Relaxed crystal structures

Ag2La2Ti3O10 (I4/mmm), relaxed in PBE:
{"group": "I4/mmm", "cell": {"a": 3.858, "c": 29.272}, "sites": [["Ag", "4e", 0, 0, 0.2846], ["La", "4e", 0, 0, 0.4258], ["Ti", "2a", 0, 0, 0], ["Ti", "4e", 0, 0, 0.1459], ["O", "4c", 0, 0.5, 0], ["O", "4e", 0, 0, 0.0664], ["O", "4e", 0, 0, 0.2064], ["O", "8g", 0, 0.5, 0.1308]]}

Sr4Ti3O10 (I4/mmm), relaxed in PBE:
{"group": "I4/mmm", "cell": {"a": 3.935, "c": 28.334}, "sites": [["Sr", "4e", 0, 0, 0.2977], ["Sr", "4e", 0, 0, 0.4316], ["Ti", "2a", 0, 0, 0], ["Ti", "4e", 0, 0, 0.1403], ["O", "4c", 0, 0.5, 0], ["O", "4e", 0, 0, 0.0695], ["O", "4e", 0, 0, 0.2094], ["O", "8g", 0, 0.5, 0.1391]]}

Ca4Ti3O10 (I4/mmm), relaxed in PBE:
{"group": "I4/mmm", "cell": {"a": 3.879, "c": 27.334}, "sites": [["Ca", "4e", 0, 0, 0.2968], ["Ca", "4e", 0, 0, 0.431], ["Ti", "2a", 0, 0, 0], ["Ti", "4e", 0, 0, 0.1438], ["O", "4c", 0, 0.5, 0], ["O", "4e", 0, 0, 0.071], ["O", "4e", 0, 0, 0.2143], ["O", "8g", 0, 0.5, 0.142]]}

Sr4Hf3O10 (I4/mmm), relaxed in PBE:
{"group": "I4/mmm", "cell": {"a": 4.146, "c": 29.32}, "sites": [["Sr", "4e", 0, 0, 0.2955], ["Sr", "4e", 0, 0, 0.4303], ["Hf", "2a", 0, 0, 0], ["Hf", "4e", 0, 0, 0.1426], ["O", "4c", 0, 0.5, 0], ["O", "4e", 0, 0, 0.0708], ["O", "4e", 0, 0, 0.2134], ["O", "8g", 0, 0.5, 0.1412]]}

Eu4Ti3O10 (I4/mmm), relaxed in PBE:
{"group": "I4/mmm", "cell": {"a": 3.927, "c": 27.962}, "sites": [["Eu", "4e", 0, 0, 0.2977], ["Eu", "4e", 0, 0, 0.4315], ["Ti", "2a", 0, 0, 0], ["Ti", "4e", 0, 0, 0.1414], ["O", "4c", 0, 0.5, 0], ["O", "4e", 0, 0, 0.0706], ["O", "4e", 0, 0, 0.2131], ["O", "8g", 0, 0.5, 0.1411]]}

La4Al3O10 (I4/mmm), relaxed in PBE:
{"group": "I4/mmm", "cell": {"a": 3.805, "c": 27.875}, "sites": [["La", "4e", 0, 0, 0.2962], ["La", "4e", 0, 0, 0.4318], ["Al", "2a", 0, 0, 0], ["Al", "4e", 0, 0, 0.1374], ["O", "4c", 0, 0.5, 0], ["O", "4e", 0, 0, 0.0687], ["O", "4e", 0, 0, 0.2088], ["O", "8g", 0, 0.5, 0.137]]}

Ba2Eu2Hf3O10 (I4/mmm), relaxed in PBE:
{"group": "I4/mmm", "cell": {"a": 4.184, "c": 29.304}, "sites": [["Eu", "4e", 0, 0, 0.2951], ["Ba", "4e", 0, 0, 0.4288], ["Hf", "2a", 0, 0, 0], ["Hf", "4e", 0, 0, 0.1453], ["O", "4c", 0, 0.5, 0], ["O", "4e", 0, 0, 0.072], ["O", "4e", 0, 0, 0.2155], ["O", "8g", 0, 0.5, 0.145]]}

La2Ce2Al3O10 (I4/mmm), relaxed in PBE:
{"group": "I4/mmm", "cell": {"a": 3.797, "c": 27.599}, "sites": [["Ce", "4e", 0, 0, 0.2956], ["La", "4e", 0, 0, 0.4309], ["Al", "2a", 0, 0, 0], ["Al", "4e", 0, 0, 0.1388], ["O", "4c", 0, 0.5, 0], ["O", "4e", 0, 0, 0.0694], ["O", "4e", 0, 0, 0.2098], ["O", "8g", 0, 0.5, 0.1385]]}

La4Sc3O10 (I4/mmm), relaxed in PBE:
{"group": "I4/mmm", "cell": {"a": 4.091, "c": 28.843}, "sites": [["La", "4e", 0, 0, 0.2982], ["La", "4e", 0, 0, 0.4361], ["Sc", "2a", 0, 0, 0], ["Sc", "4e", 0, 0, 0.1419], ["O", "4c", 0, 0.5, 0], ["O", "4e", 0, 0, 0.0714], ["O", "4e", 0, 0, 0.2193], ["O", "8g", 0, 0.5, 0.1464]]}

Ba4Hf3O10 (I4/mmm), relaxed in PBE:
{"group": "I4/mmm", "cell": {"a": 4.205, "c": 30.324}, "sites": [["Ba", "4e", 0, 0, 0.2962], ["Ba", "4e", 0, 0, 0.4312], ["Hf", "2a", 0, 0, 0], ["Hf", "4e", 0, 0, 0.1397], ["O", "4c", 0, 0.5, 0], ["O", "4e", 0, 0, 0.0694], ["O", "4e", 0, 0, 0.2086], ["O", "8g", 0, 0.5, 0.1388]]}
